Relaxed point defects in NaGaSe2 (I-42d)

Each is one defect in a periodic cell, named by the atoms that it adds and removes. Nearby atoms may have rearranged, and its site needn't be the most stable one. Unless it was free, the lattice is the bulk crystal's, which may come from another functional.

One Na vacancy (Ga12Na11Se24, charge -1), relaxed in r2SCAN+rVV10:
47
Lattice="-6.6524 0 -9.3116 -3.3262 9.9786 -4.6558 9.9786 3.3262 -4.6558" pbc="T T T"
Na 0.07 10.257 -16.925
Se 1.624 11.976 -15.199
Na -3.307 9.898 -14.528
Ga 0.102 6.747 -14.063
Se -5.335 8.405 -12.925
Se -1.444 11.605 -12.942
Se -1.242 5.195 -12.809
Se 1.249 8.405 -12.774
Na 3.31 6.479 -12.168
Ga 0.084 3.447 -11.782
Na -3.415 6.699 -11.687
Ga -6.668 9.974 -11.651
Ga -0.145 10.026 -11.69
Se -1.632 2.154 -10.689
Se -4.896 4.597 -10.453
Se 1.722 4.666 -10.521
Se 4.815 8.583 -10.51
Se -1.752 8.68 -10.503
Se 1.517 11.271 -10.503
Na -6.708 6.627 -9.396
Na 0.051 6.736 -9.359
Ga -3.195 3.335 -9.284
Ga 3.296 3.275 -9.35
Ga -3.398 9.925 -9.275
Ga 3.198 9.99 -9.336
Na 6.542 6.724 -9.037
Se 4.55 11.837 -8.528
Se -4.516 1.54 -8.39
Se 4.606 4.843 -8.075
Se -4.649 8.218 -8.135
Se -1.95 4.975 -8.04
Se 1.992 8.437 -7.899
Ga 3.367 6.626 -7.022
Ga -3.399 6.554 -6.914
Na 0.049 3.261 -6.694
Na 6.846 3.268 -6.571
Na -0.306 10.043 -6.328
Se 5.248 7.934 -6.207
Se -1.79 1.271 -5.675
Se 1.787 5.361 -5.69
Se 8.548 5.347 -5.512
Se -1.868 7.804 -5.544
Ga 0.021 6.614 -4.633
Na 3.443 3.297 -4.279
Se 1.3 1.602 -3.523
Se -1.178 4.933 -3.372
Ga 0.09 3.232 -2.241

One interstitial Ga atom (Ga13Na12Se24, charge +1), relaxed in r2SCAN+rVV10:
49
Lattice="-6.6524 0 -9.3116 -3.3262 9.9786 -4.6558 9.9786 3.3262 -4.6558" pbc="T T T"
Se -1.636 8.186 -15.191
Ga -1.576 11.309 -15.128
Se 1.434 11.963 -15.103
Ga -0.038 6.836 -13.992
Na -3.357 9.986 -12.995
Se -1.36 5.15 -12.814
Se 1.277 8.451 -12.798
Se -5.492 8.147 -12.638
Ga -0.033 3.458 -11.798
Na 3.314 6.702 -11.781
Ga -6.762 9.863 -11.552
Ga -0.011 10.052 -11.574
Na -3.406 6.562 -11.413
Se -1.723 8.69 -10.578
Se -1.46 2.004 -10.466
Se 1.738 4.566 -10.55
Se 5.029 8.679 -10.455
Se -4.997 4.467 -10.431
Se 1.628 11.299 -10.411
Na 0.058 6.668 -9.581
Na -6.677 6.661 -9.539
Ga 3.312 9.989 -9.384
Ga -3.207 3.251 -9.325
Ga -3.319 9.898 -9.25
Ga 3.37 3.467 -9.109
Se 4.578 11.905 -8.57
Se -1.975 5.041 -8.275
Se -4.672 8.261 -8.157
Se 2.048 8.313 -8.234
Se -4.53 1.676 -8.054
Se 4.756 5.112 -8.113
Na 6.676 9.833 -8.013
Se 2.068 2.026 -7.636
Ga -3.329 6.612 -7.066
Ga 3.405 6.786 -6.996
Na 6.682 3.325 -6.807
Na 0.159 9.862 -6.76
Na -0.172 3.575 -6.563
Se -1.592 1.134 -5.916
Se 1.834 5.441 -5.786
Se -1.697 7.832 -5.765
Se 8.255 5.445 -5.746
Na -3.364 3.144 -5.068
Ga 0.036 6.546 -4.695
Na 3.233 3.272 -4.523
Se -1.192 4.68 -3.786
Se 1.319 1.446 -3.292
Ga 0.007 3.209 -2.319
Na 0.184 0.186 -0.282
